Relaxed structures from a DFT study of a Si vacancy near the interface of SiO2 on Si(110)

They can include metastable forms and reference structures, such as a clean host or a free molecule. Learned potentials proposed many of the starting structures, and made any amorphous part.

A periodic cell (H12O146Si303, charge +1, net moment 1 μB), relaxed in HSE06:
461
Lattice="10.8886 11.5491 0 -10.8886 11.5491 0 -0.1241 0.8352 31.0585" pbc="T T T"
Si 1.532 4.092 0.551
Si -9.369 11.865 0.647
Si 1.523 15.642 0.555
Si 2.876 6.043 0.701
Si -2.929 6.089 0.657
Si 1.449 7.897 0.698
Si -8.149 9.87 0.747
Si 2.724 9.871 0.747
Si 1.505 11.869 0.653
Si -2.958 13.72 0.704
Si 7.933 13.717 0.658
Si -2.924 17.647 0.659
Si 2.866 17.596 0.698
Si 1.446 19.453 0.696
Si -2.827 9.931 0.83
Si 8.062 9.939 0.817
Si -7.971 13.752 0.805
Si 2.91 13.75 0.796
Si -4.207 8.037 0.88
Si 6.684 8.045 0.874
Si -4.257 11.77 0.883
Si 6.625 11.772 0.859
Si -4.203 15.696 0.893
Si 6.677 15.689 0.874
Si 0.034 4.121 2.447
Si 0.018 0.3 2.513
Si -1.377 2.204 2.456
Si -1.365 6.043 2.463
Si 0.006 11.855 2.526
Si -1.39 13.756 2.544
Si 0.025 15.668 2.461
Si -1.366 17.597 2.472
Si 0.001 7.958 2.571
Si -1.341 9.909 2.636
Si 0 19.514 2.57
Si -1.343 21.461 2.626
Si 4.083 6.038 2.722
Si -6.882 9.89 2.732
Si 3.991 9.89 2.729
Si 4.065 17.588 2.72
Si -5.51 7.992 2.798
Si 5.38 8 2.795
Si -5.531 11.809 2.814
Si 5.343 11.804 2.788
Si -6.821 13.763 2.821
Si 4.058 13.762 2.812
Si -5.47 15.67 2.827
Si 5.403 15.675 2.804
Si 1.293 4.13 4.485
Si -2.697 6.046 4.465
Si 1.308 7.96 4.548
Si -9.588 11.834 4.522
Si 1.285 11.844 4.529
Si 8.188 13.749 4.461
Si 1.273 15.673 4.499
Si -2.698 17.598 4.478
Si 1.304 19.521 4.548
Si 2.671 6.037 4.579
Si -4.055 7.973 4.61
Si 6.829 7.978 4.612
Si -8.242 9.906 4.61
Si -2.705 9.904 4.567
Si 2.624 9.905 4.608
Si 8.185 9.903 4.561
Si -4.058 11.828 4.626
Si 6.825 11.823 4.586
Si -8.247 13.76 4.637
Si -2.692 13.751 4.607
Si 2.633 13.763 4.633
Si -4.04 15.675 4.647
Si 6.843 15.675 4.61
Si 2.645 17.592 4.577
Si -1.387 2.198 6.422
Si -0.04 4.128 6.427
Si -1.392 6.05 6.431
Si -1.393 17.602 6.442
Si -0.035 0.277 6.46
Si 4.078 6.036 6.485
Si -5.461 7.976 6.495
Si -0.038 7.968 6.473
Si 5.425 7.974 6.505
Si -6.819 9.909 6.498
Si -1.384 9.895 6.498
Si 4.057 9.911 6.478
Si -5.447 11.845 6.517
Si -0.057 11.833 6.472
Si 5.431 11.832 6.484
Si -6.827 13.757 6.513
Si 4.069 13.759 6.491
Si -5.428 15.654 6.535
Si -0.046 15.674 6.462
Si 5.438 15.681 6.493
Si 4.064 17.599 6.461
Si -0.037 19.518 6.477
Si -1.38 21.448 6.492
Si -1.399 13.754 6.663
Si 1.369 11.86 8.335
Si 1.331 4.129 8.353
Si 2.697 6.05 8.384
Si -2.758 6.054 8.355
Si -4.125 7.968 8.424
Si 1.339 7.976 8.381
Si 6.773 7.978 8.425
Si -8.195 9.896 8.405
Si -2.777 9.896 8.388
Si 2.713 9.886 8.424
Si 8.136 9.898 8.4
Si -9.55 11.825 8.378
Si 6.782 11.825 8.402
Si -8.197 13.753 8.411
Si 2.727 13.779 8.41
Si 8.139 13.751 8.352
Si 1.355 15.691 8.352
Si 6.781 15.674 8.41
Si -2.756 17.602 8.37
Si 2.72 17.613 8.387
Si 1.342 19.52 8.385
Si -4.118 11.831 8.47
Si -4.094 15.667 8.485
Si -2.74 13.732 8.74
Si -1.385 2.201 10.27
Si -0.03 4.132 10.274
Si -1.396 6.055 10.273
Si 4.031 6.076 10.314
Si -0.001 7.961 10.313
Si 5.421 7.975 10.349
Si -6.867 9.872 10.342
Si -1.43 9.868 10.308
Si 4.072 9.906 10.34
Si 0.146 11.577 10.295
Si -10.914 11.825 10.297
Si -5.531 11.79 10.328
Si 5.43 11.827 10.322
Si -6.849 13.749 10.329
Si 4.076 13.752 10.325
Si -5.52 15.699 10.331
Si 0.01 15.713 10.262
Si 5.426 15.68 10.326
Si -1.379 17.605 10.27
Si 4.067 17.601 10.311
Si -0.012 19.528 10.311
Si -1.378 21.448 10.305
Si -5.473 7.977 10.351
Si -2.733 13.72 11.818
Si 1.32 4.134 12.202
Si -2.744 6.056 12.2
Si 2.687 6.054 12.228
Si -2.751 9.896 12.244
Si 8.163 9.895 12.228
Si -9.567 11.814 12.231
Si -4.102 11.822 12.174
Si 6.797 11.81 12.229
Si -8.224 13.747 12.227
Si 8.144 13.745 12.192
Si 2.699 13.773 12.22
Si -4.078 15.659 12.166
Si 1.342 15.696 12.183
Si 6.792 15.675 12.233
Si -2.742 17.601 12.181
Si 2.709 17.616 12.219
Si -4.109 7.978 12.272
Si 1.328 7.979 12.258
Si 6.789 7.985 12.267
Si -8.206 9.895 12.272
Si 2.71 9.881 12.255
Si 1.358 11.842 12.263
Si 1.329 19.523 12.252
Si -1.379 13.746 13.846
Si -1.368 2.19 14.09
Si -0.031 4.123 14.122
Si -1.392 6.058 14.113
Si 4.1 6.057 14.105
Si -5.458 11.836 14.114
Si -0.049 11.824 14.134
Si 5.424 11.824 14.136
Si -6.819 13.734 14.101
Si 4.078 13.735 14.114
Si -5.452 15.64 14.105
Si -0.036 15.67 14.071
Si 5.412 15.668 14.139
Si -1.392 17.609 14.097
Si 4.087 17.623 14.124
Si -5.471 8 14.204
Si -0.027 7.974 14.185
Si 5.416 7.992 14.192
Si -6.842 9.91 14.2
Si -1.393 9.886 14.16
Si 4.04 9.909 14.217
Si -0.025 19.522 14.18
Si -1.391 21.438 14.165
Si -0.026 23.363 14.158
Si 1.466 4.103 15.941
Si -2.662 13.754 15.855
Si 1.454 15.65 15.906
Si -2.824 6.055 15.97
Si 2.729 6.056 16.005
Si -2.818 9.907 16.035
Si 8.071 9.903 16.04
Si -4.089 11.867 16.009
Si 6.782 11.853 16.047
Si -8.108 13.713 16.048
Si 2.771 13.718 16.043
Si 8.208 13.748 16.015
Si -4.089 15.635 16.007
Si 6.786 15.641 16.037
Si -2.822 17.604 15.955
Si 2.708 17.613 16.006
Si 1.306 7.959 16.136
Si 2.653 9.904 16.149
Si -9.557 11.849 16.088
Si 1.317 11.861 16.066
Si 1.301 19.519 16.139
Si -4.189 7.989 16.187
Si 6.695 7.988 16.182
Si -8.212 9.903 16.153
Si 0.174 4.194 17.837
Si -1.391 5.934 17.781
Si -1.248 13.889 17.804
Si 0.177 15.75 17.808
Si -1.386 17.493 17.769
Si -1.25 2.33 17.91
Si 4.041 5.964 17.944
Si -1.469 9.964 17.931
Si 4.024 17.522 17.947
Si -1.476 21.518 17.94
Si -0.214 7.958 17.974
Si -5.409 11.799 17.964
Si -0.058 11.831 17.993
Si 5.449 11.792 17.986
Si -6.748 13.727 17.982
Si 4.12 13.73 17.988
Si -5.411 15.648 17.973
Si 5.458 15.655 17.987
Si -0.215 19.516 17.982
Si -0.044 23.371 18.02
Si 5.26 7.938 18.148
Si -6.892 9.986 18.139
Si 3.966 9.983 18.141
Si -5.62 7.935 18.154
O -2.338 14.313 18.969
O -2.298 5.507 19.095
O 8.6 14.31 19.115
O -2.291 17.059 19.081
H -7.647 13.735 19.172
H 3.212 13.74 19.171
O 0.996 15.873 19.246
O 0.982 4.346 19.277
O 3.121 5.87 19.297
O -2.333 10.095 19.331
O 8.537 10.11 19.332
O -4.44 11.692 19.287
O 6.414 11.691 19.312
O 3.093 17.46 19.296
O -10.033 11.603 19.378
O 0.844 11.644 19.356
O -4.508 15.689 19.359
O 6.376 15.673 19.36
O -7.742 10.334 19.518
O 3.098 10.309 19.514
O -4.829 7.658 19.587
O 6.058 7.675 19.579
Si -2.917 15.673 19.643
Si -2.93 4.136 19.687
Si 1.904 5.321 20.192
Si -3.447 10.84 20.23
Si 7.425 10.845 20.241
Si 1.892 16.857 20.18
Si 0.279 7.926 20.258
Si -9.115 10.665 20.332
Si 1.734 10.688 20.322
Si 0.29 19.466 20.264
O 1.074 6.591 20.739
O 1.018 9.295 20.7
O 1.023 18.095 20.741
O 1.103 20.796 20.698
H -1.04 7.912 20.913
H -1.024 19.513 20.927
Si -4.783 8.18 21.113
Si 6.098 8.179 21.11
O -4.219 9.693 21.063
O 6.666 9.691 21.078
O -2.599 4.129 21.24
O -2.514 15.606 21.183
O -2.806 11.884 21.28
O 8.068 11.889 21.289
O 2.472 16.043 21.433
O 2.454 4.507 21.459
O -8.968 11.446 21.725
O 1.904 11.471 21.711
O -6.256 8.23 21.793
O 4.622 8.224 21.785
O -3.908 7.206 22.084
O -3.922 18.743 22.074
O -7.852 13.638 22.344
O -5.981 15.492 22.315
O 4.921 15.498 22.337
O 3.048 13.641 22.355
Si -7.572 15.218 22.508
Si 3.326 15.222 22.506
Si -2.181 4.589 22.709
Si -2.162 16.124 22.657
O -1.72 17.688 22.735
O -1.716 6.146 22.791
Si -3.205 12.368 22.772
Si 7.68 12.364 22.786
O -4.304 13.541 22.756
O 6.587 13.543 22.787
Si -8.846 12.512 22.932
Si 2.042 12.519 22.932
O -0.958 3.698 23.238
O -0.95 15.258 23.25
Si -2.793 7.26 23.279
Si -4.831 14.949 23.329
Si -2.794 18.79 23.257
O 0.668 1.665 23.419
Si -6.438 8.34 23.399
Si 4.442 8.332 23.392
O -2.469 8.851 23.444
O 0.672 13.224 23.429
Si 6.057 14.949 23.365
O -2.477 20.382 23.432
O -3.883 11.143 23.541
O 7.004 11.132 23.546
O -3.554 15.929 23.479
O -3.553 4.373 23.561
O -1.888 12.82 23.56
O 9.002 12.806 23.572
O -7.664 9.297 23.768
O 3.214 9.289 23.761
Si -0.71 2.274 23.968
O 2.926 4.028 24.046
O 4.093 6.865 23.996
O -5.055 8.901 24.04
O 5.826 8.892 24.032
Si -0.709 13.829 23.973
O 2.917 15.595 24.037
O 4.099 18.422 24.002
Si -3.654 9.703 24.19
Si 7.231 9.687 24.182
O -8.23 11.777 24.239
O 2.658 11.769 24.229
H 0.391 9.176 24.645
O 0.795 10.043 24.635
H 0.4 20.723 24.628
O 0.798 21.593 24.63
O -3.047 6.836 24.842
Si -8.497 10.266 24.761
Si 2.389 10.261 24.757
O -5.541 14.829 24.788
O 5.321 14.815 24.809
O -3.035 18.357 24.82
Si -6.986 15.338 25.325
Si 3.876 15.342 25.327
Si 3.6 6.691 25.533
Si 3.596 18.245 25.534
O -0.786 2.528 25.574
O -0.797 14.067 25.581
O 1.994 18.506 25.648
O 1.999 6.949 25.655
O -3.278 9.937 25.74
O 7.608 9.914 25.734
O -0.598 7.148 25.945
O -0.602 18.677 25.946
O -1.82 4.878 26.145
O 4.003 5.223 26.075
Si -2.079 6.471 26.091
O -1.838 16.409 26.148
O 3.987 16.775 26.078
Si -2.083 18.003 26.084
H 6.679 12.245 26.247
O -8 10.03 26.289
O 2.895 10.027 26.283
H -4.21 12.258 26.283
O -7.598 14.223 26.305
O 3.241 14.232 26.297
O -6.529 7.833 26.376
O 4.366 7.831 26.368
Si 0.809 7.032 26.742
Si 0.808 18.578 26.74
Si -1.419 3.436 26.754
Si -4.101 10.886 26.778
Si 6.792 10.881 26.762
Si -1.423 14.975 26.765
O 5.34 10.248 26.975
O -5.554 10.252 26.971
Si -6.803 9.268 27.068
Si 4.091 9.265 27.063
O -2.763 7.033 27.439
O 8.145 14.351 27.448
O -2.774 18.569 27.43
O -2.732 14.338 27.486
O -9.473 12.844 27.611
O 1.392 12.843 27.618
O 0.89 5.767 27.711
O 1.018 8.307 27.698
Si -8.204 13.829 27.736
Si 2.663 13.827 27.736
O 0.905 17.313 27.71
O 1.011 19.853 27.695
O -0.383 3.581 27.992
O -0.381 15.135 27.995
O -3.38 10.868 28.222
O 7.52 10.889 28.202
O -1.001 12.015 28.391
O 9.903 12.027 28.382
O 2.203 3.631 28.492
O -1.186 9.418 28.546
O 2.196 15.173 28.511
O -1.184 20.98 28.537
Si 0.818 4.453 28.616
O -7.018 8.892 28.632
O 3.873 8.885 28.626
O 3.772 13.047 28.621
O -7.103 13.055 28.637
Si 0.818 16.006 28.622
O -3.495 4.957 28.746
Si -3.473 6.553 28.801
Si -10.31 12.114 28.778
Si 0.562 12.109 28.788
Si -3.397 14.907 28.849
Si 7.467 14.911 28.808
O -3.476 16.502 28.774
Si -3.468 18.099 28.804
O -4.984 7.131 28.887
Si 0.378 9.173 28.881
Si -1.946 10.8 28.907
Si 8.95 10.817 28.894
O -4.917 14.397 28.939
O 5.946 14.404 28.901
O -4.982 18.671 28.889
Si 0.377 20.728 28.875
O 1.141 22.154 28.949
O 1.132 10.603 28.96
Si -6.131 7.989 29.645
Si 4.761 7.987 29.642
Si -6.067 13.616 29.738
Si 4.812 13.613 29.715
O -2.603 6.994 30.11
O 8.313 14.474 30.132
O -2.601 18.555 30.11
O 0.584 4.835 30.171
O -10.178 12.867 30.208
O 0.689 12.865 30.216
O -2.553 14.483 30.181
O 0.575 16.395 30.174
O 0.506 8.495 30.34
O 0.5 20.058 30.338
O 3.76 7.002 30.452
O -2.068 10.884 30.51
O 8.82 10.901 30.497
O 3.755 18.551 30.451
O -5.37 12.45 30.612
O 5.526 12.449 30.578
O -5.376 8.983 30.668
O 5.515 8.985 30.661
H -7.329 10.704 30.667
H 3.55 10.717 30.671
O -6.886 14.588 30.736
O 3.996 14.575 30.728
H -5.301 16.573 30.833
H 5.589 16.574 30.805

A periodic cell (H12O146Si303), relaxed in HSE06:
461
Lattice="10.8886 11.5491 0 -10.8886 11.5491 0 -0.1241 0.8352 31.0585" pbc="T T T"
Si 1.528 15.681 0.537
Si 1.527 4.119 0.557
Si -2.922 6.115 0.663
Si 2.865 6.076 0.704
Si 1.437 7.926 0.707
Si -9.37 11.893 0.653
Si 1.501 11.896 0.66
Si 7.934 13.744 0.667
Si -2.949 13.754 0.671
Si 2.878 17.63 0.694
Si -2.923 17.683 0.659
Si 1.454 19.485 0.704
Si -8.143 9.903 0.754
Si 2.717 9.899 0.757
Si -2.823 9.967 0.832
Si 8.061 9.967 0.825
Si -7.971 13.781 0.805
Si 2.906 13.781 0.795
Si -4.192 8.07 0.879
Si 6.678 8.076 0.879
Si -4.25 11.808 0.883
Si 6.625 11.8 0.868
Si -4.202 15.729 0.877
Si 6.681 15.717 0.882
Si 0.028 15.721 2.424
Si 0.022 0.336 2.524
Si -1.38 2.235 2.47
Si 0.034 4.15 2.46
Si -1.369 6.071 2.48
Si 0.007 11.89 2.541
Si -1.375 13.801 2.474
Si -1.364 17.653 2.467
Si -0.008 7.991 2.584
Si -1.344 9.945 2.647
Si 0.014 19.564 2.579
Si -1.345 21.501 2.634
Si 4.067 6.08 2.723
Si -6.869 9.928 2.734
Si 3.98 9.927 2.742
Si 4.091 17.635 2.707
Si -5.487 8.035 2.8
Si 5.368 8.039 2.794
Si -5.522 11.845 2.818
Si 5.339 11.837 2.792
Si -6.817 13.797 2.819
Si 4.054 13.794 2.812
Si -5.483 15.717 2.801
Si 5.405 15.706 2.81
Si 1.31 15.741 4.431
Si 1.298 4.161 4.497
Si -2.701 6.073 4.485
Si -9.575 11.874 4.529
Si -2.699 13.809 4.485
Si 8.179 13.78 4.477
Si -2.714 17.661 4.464
Si 2.656 6.082 4.583
Si -4.049 8.008 4.627
Si 1.294 8.001 4.563
Si 6.797 8.036 4.626
Si -2.695 9.939 4.59
Si 2.609 9.949 4.619
Si 8.173 9.947 4.567
Si -8.198 9.967 4.634
Si -4.039 11.873 4.622
Si 1.276 11.883 4.561
Si 6.804 11.86 4.603
Si -8.23 13.794 4.646
Si 2.626 13.803 4.63
Si -4.046 15.729 4.607
Si 6.828 15.702 4.63
Si 2.673 17.651 4.555
Si 1.334 19.582 4.554
Si -1.387 2.229 6.434
Si -0.035 4.157 6.442
Si -1.389 6.081 6.449
Si -1.365 13.839 6.442
Si -0.015 15.748 6.354
Si -1.389 17.661 6.412
Si -0.025 0.313 6.465
Si 4.064 6.085 6.481
Si -5.454 8.011 6.517
Si -0.035 8.002 6.503
Si 5.364 8.054 6.513
Si -1.378 9.939 6.53
Si -6.748 9.988 6.526
Si 3.968 9.985 6.539
Si -0.061 11.889 6.518
Si 5.393 11.869 6.498
Si -6.794 13.795 6.517
Si 4.016 13.785 6.521
Si -5.433 15.717 6.496
Si 5.41 15.701 6.513
Si 4.054 17.632 6.468
Si -0.026 19.572 6.468
Si -1.382 21.493 6.492
Si -5.334 11.937 6.584
Si 1.292 15.71 8.306
Si -2.79 17.708 8.317
Si 1.348 4.146 8.364
Si -2.76 6.086 8.373
Si 2.717 6.068 8.405
Si -4.114 8.019 8.443
Si 1.341 7.996 8.42
Si 6.735 8.056 8.408
Si -8.154 9.935 8.411
Si 8.121 9.951 8.393
Si -9.528 11.851 8.38
Si 6.756 11.866 8.408
Si -8.166 13.775 8.417
Si 2.631 13.777 8.429
Si 8.127 13.781 8.358
Si -4.067 15.746 8.402
Si 6.767 15.705 8.421
Si 2.681 17.622 8.379
Si 1.361 19.564 8.373
Si -2.739 9.953 8.45
Si 2.581 10 8.492
Si -3.901 12.012 8.528
Si -2.441 14.048 8.54
Si 1.132 11.953 8.56
Si -0.349 15.52 9.988
Si -1.406 17.618 10.201
Si -1.385 2.198 10.27
Si -0.026 4.129 10.278
Si 4.093 6.036 10.32
Si -1.39 6.055 10.286
Si -0.013 7.971 10.343
Si 5.402 7.992 10.344
Si -6.795 9.916 10.334
Si -10.909 11.822 10.291
Si -5.408 11.84 10.334
Si 5.391 11.831 10.323
Si -6.795 13.749 10.326
Si 4.017 13.75 10.327
Si -5.411 15.659 10.319
Si 5.392 15.668 10.327
Si 4.029 17.59 10.301
Si -0.013 19.528 10.281
Si -1.384 21.447 10.293
Si -5.484 7.962 10.357
Si -1.399 9.883 10.377
Si 4.024 9.912 10.353
Si -0.348 11.983 10.579
Si -2.422 13.444 12.008
Si 1.12 15.558 12.015
Si -3.887 15.488 12.105
Si 2.574 17.505 12.141
Si -2.726 17.551 12.143
Si 1.342 4.107 12.197
Si -2.752 6.005 12.204
Si 2.72 6.02 12.221
Si -8.179 9.881 12.248
Si 8.155 9.864 12.217
Si -4.047 11.745 12.241
Si -9.551 11.796 12.219
Si 6.779 11.782 12.218
Si -8.192 13.724 12.216
Si 2.606 13.725 12.206
Si 8.133 13.714 12.186
Si 6.771 15.637 12.228
Si 1.328 19.504 12.218
Si -4.134 7.906 12.288
Si 1.347 7.938 12.267
Si 6.79 7.941 12.25
Si -2.76 9.792 12.273
Si 2.669 9.879 12.274
Si 1.277 11.785 12.28
Si -5.354 15.559 14.037
Si -1.368 2.161 14.079
Si -0.021 4.089 14.113
Si -1.389 6.019 14.114
Si 4.161 5.984 14.076
Si -5.446 11.781 14.137
Si 5.396 11.797 14.12
Si -6.784 13.694 14.091
Si -1.341 13.655 14.081
Si 4.03 13.705 14.089
Si -0.052 15.617 14.057
Si 5.378 15.626 14.125
Si 3.995 17.542 14.067
Si -1.388 17.573 14.071
Si -1.392 21.411 14.15
Si -0.021 23.335 14.143
Si -5.53 7.916 14.184
Si -0.012 7.926 14.194
Si 5.424 7.956 14.181
Si -1.388 9.833 14.189
Si -6.845 9.866 14.198
Si 4.034 9.867 14.208
Si -0.002 11.749 14.237
Si -0.023 19.494 14.156
Si 1.48 4.066 15.931
Si 1.444 15.61 15.89
Si -2.814 17.568 15.938
Si -2.826 6.013 15.969
Si 2.77 6.001 15.98
Si -2.831 9.84 16.049
Si 8.065 9.877 16.025
Si -4.1 11.803 16.049
Si 6.767 11.825 16.027
Si -8.091 13.68 16.03
Si -2.68 13.696 15.995
Si 2.767 13.679 16.047
Si 8.198 13.716 16.001
Si -4.083 15.595 16.006
Si 6.771 15.607 16.019
Si 2.694 17.57 16.002
Si 1.334 7.904 16.135
Si -8.218 9.864 16.147
Si -9.549 11.819 16.072
Si 1.356 11.791 16.14
Si 1.294 19.484 16.124
Si -4.221 7.927 16.17
Si 6.702 7.952 16.172
Si 2.689 9.843 16.171
Si 0.181 4.16 17.822
Si -1.382 5.904 17.777
Si 0.168 15.707 17.799
Si -1.386 17.457 17.756
Si -1.254 2.303 17.891
Si 4.048 5.934 17.941
Si -1.474 9.918 17.941
Si -1.246 13.84 17.892
Si 4.025 17.487 17.937
Si -1.478 21.497 17.923
Si -0.193 7.92 17.979
Si -5.427 11.752 17.986
Si -0.048 11.78 18.035
Si 5.453 11.763 17.981
Si -6.752 13.692 17.977
Si 4.123 13.701 17.984
Si -5.415 15.615 17.963
Si 5.462 15.623 17.979
Si -0.224 19.488 17.965
Si -0.042 23.347 18
Si -5.628 7.9 18.15
Si -6.912 9.944 18.145
Si 5.281 7.9 18.154
Si 3.99 9.939 18.16
O -2.28 5.48 19.1
O -2.276 14.278 19.105
O 8.613 14.284 19.113
O -2.295 17.028 19.069
H -7.66 13.714 19.16
H 3.218 13.71 19.17
O 1.001 15.854 19.23
O 0.986 4.297 19.268
O 3.099 5.864 19.278
O -2.334 10.062 19.346
O 8.55 10.099 19.327
O -4.453 11.658 19.309
O 6.428 11.682 19.304
O -4.498 15.634 19.339
O 6.388 15.649 19.349
O 3.1 17.43 19.292
O -10.042 11.585 19.369
O 0.822 11.572 19.416
O -7.773 10.276 19.524
O 3.112 10.278 19.528
O -4.83 7.638 19.586
O 6.078 7.634 19.589
Si -2.92 4.11 19.681
Si -2.917 15.657 19.668
Si 1.901 5.282 20.179
Si -3.447 10.811 20.241
Si 7.436 10.833 20.232
Si 1.89 16.837 20.167
Si 0.273 19.442 20.248
Si 0.289 7.883 20.267
Si -9.141 10.641 20.33
Si 1.751 10.632 20.353
O 1.051 6.529 20.749
O 1.066 9.225 20.737
O 1.026 18.08 20.726
O 1.05 20.787 20.71
H -1.034 7.898 20.915
H -1.046 19.459 20.905
Si -4.787 8.156 21.111
Si 6.113 8.164 21.11
O -4.216 9.666 21.081
O 6.676 9.677 21.067
O -2.599 4.103 21.239
O -2.584 15.669 21.223
O -2.806 11.86 21.289
O 8.073 11.878 21.287
O 2.481 4.475 21.437
O 2.46 16.025 21.429
O -8.981 11.436 21.718
O 1.927 11.428 21.738
O -6.262 8.211 21.788
O 4.637 8.215 21.788
O -3.919 7.181 22.089
O -3.908 18.739 22.088
O -7.84 13.619 22.349
O 3.049 13.626 22.349
O -5.962 15.477 22.329
O 4.915 15.49 22.329
Si -7.556 15.199 22.503
Si 3.32 15.209 22.498
Si -2.183 4.579 22.702
Si -2.172 16.132 22.692
O -1.718 6.136 22.785
Si -3.196 12.354 22.779
Si 7.681 12.362 22.78
O -4.284 13.538 22.773
O 6.588 13.541 22.781
O -1.709 17.689 22.786
Si -8.85 12.501 22.925
Si 2.049 12.503 22.936
O -0.958 3.693 23.24
O -0.951 15.24 23.227
Si -2.796 7.246 23.275
Si -2.788 18.8 23.275
O 0.669 1.663 23.417
Si -6.441 8.331 23.393
Si 4.452 8.332 23.392
O -2.475 8.838 23.435
O 0.678 13.212 23.426
Si -4.819 14.939 23.354
Si 6.054 14.946 23.357
O -2.47 20.392 23.438
O -3.884 11.135 23.549
O 6.998 11.135 23.543
O -3.545 15.918 23.543
O -3.557 4.37 23.554
O -1.876 12.797 23.567
O 9.001 12.803 23.571
O -7.669 9.287 23.759
O 3.225 9.291 23.759
Si -0.71 2.27 23.969
O 2.93 4.023 24.036
O 4.096 6.868 24.002
O -5.06 8.894 24.037
O 5.832 8.893 24.038
Si -0.704 13.82 23.966
O 2.913 15.584 24.029
O 4.099 18.415 24.004
Si -3.656 9.69 24.186
Si 7.234 9.694 24.185
O -8.238 11.764 24.233
O 2.666 11.771 24.244
H 0.404 9.168 24.611
O 0.802 10.037 24.627
H 0.392 20.71 24.611
O 0.793 21.578 24.626
O -3.046 6.83 24.842
Si -8.503 10.253 24.753
Si 2.396 10.258 24.756
O -5.549 14.813 24.803
O 5.319 14.82 24.803
O -3.047 18.382 24.839
Si -6.994 15.335 25.324
Si 3.872 15.341 25.321
Si 3.602 6.695 25.537
Si 3.594 18.249 25.536
O -0.79 2.526 25.576
O -0.794 14.084 25.571
O 1.996 18.531 25.645
O 2.003 6.963 25.662
O -3.273 9.92 25.737
O 7.613 9.929 25.735
O -0.595 7.155 25.939
O -0.602 18.715 25.941
O -1.813 4.882 26.143
O 3.996 5.222 26.072
Si -2.073 6.475 26.09
O -1.816 16.438 26.145
O 3.972 16.774 26.074
Si -2.078 18.03 26.091
O -8.003 10.022 26.281
O 2.894 10.021 26.283
H -4.184 12.257 26.257
H 6.677 12.255 26.252
O -7.616 14.228 26.305
O 3.245 14.229 26.293
O -6.524 7.832 26.379
O 4.372 7.83 26.376
Si 0.808 7.046 26.745
Si 0.807 18.598 26.735
Si -1.418 3.44 26.757
Si -4.092 10.888 26.762
Si 6.792 10.89 26.764
Si -1.42 14.994 26.754
O -5.555 10.268 26.94
O 5.341 10.253 26.967
Si -6.796 9.276 27.058
Si 4.093 9.268 27.064
O -2.751 7.042 27.44
O -2.764 18.598 27.436
O -2.745 14.369 27.456
O 8.144 14.364 27.454
O -9.482 12.858 27.615
O 1.392 12.855 27.622
O 0.887 5.778 27.711
O 1.008 8.318 27.706
Si -8.213 13.841 27.742
Si 2.665 13.836 27.735
O 0.898 17.314 27.676
O 1.013 19.856 27.712
O -0.382 3.59 27.994
O -0.383 15.141 27.99
O -3.384 10.879 28.213
O 7.517 10.896 28.205
O -1.005 12.035 28.384
O 9.898 12.04 28.386
O 2.2 3.646 28.495
O -1.193 9.439 28.546
O 2.198 15.188 28.497
O -1.184 20.993 28.541
Si 0.814 4.467 28.621
O -7 8.921 28.626
O 3.87 8.903 28.627
O -7.112 13.069 28.643
O 3.774 13.062 28.625
Si 0.818 16.018 28.606
O -3.496 4.975 28.745
O -3.489 16.529 28.749
Si -3.463 6.571 28.805
Si -10.316 12.128 28.785
Si 0.557 12.128 28.793
Si -3.415 14.934 28.819
Si 7.467 14.929 28.813
Si -3.471 18.126 28.804
O -4.97 7.159 28.886
Si 0.369 9.191 28.886
Si -1.951 10.822 28.905
Si 8.947 10.828 28.9
O -4.935 14.423 28.912
O 5.945 14.423 28.901
O -4.983 18.701 28.889
Si 0.376 20.742 28.884
O 1.139 22.168 28.947
O 1.125 10.62 28.961
Si -6.117 8.019 29.644
Si 4.76 8.012 29.649
Si -6.072 13.643 29.735
Si 4.811 13.635 29.72
O -2.592 7.008 30.113
O -2.566 14.505 30.143
O 8.313 14.496 30.137
O -2.601 18.577 30.107
O 0.581 4.854 30.173
O -10.184 12.882 30.212
O 0.68 12.883 30.221
O 0.584 16.429 30.152
O 0.492 8.522 30.348
O 0.5 20.083 30.35
O 3.761 18.583 30.441
O 3.758 7.03 30.459
O -2.069 10.918 30.506
O 8.817 10.916 30.5
O -5.363 12.486 30.61
O 5.526 12.476 30.585
O -5.366 9.013 30.668
O 5.515 9.017 30.66
H -7.325 10.743 30.672
H 3.544 10.738 30.681
O -6.888 14.619 30.731
O 3.992 14.601 30.724
H -5.283 16.616 30.803
H 5.593 16.602 30.813
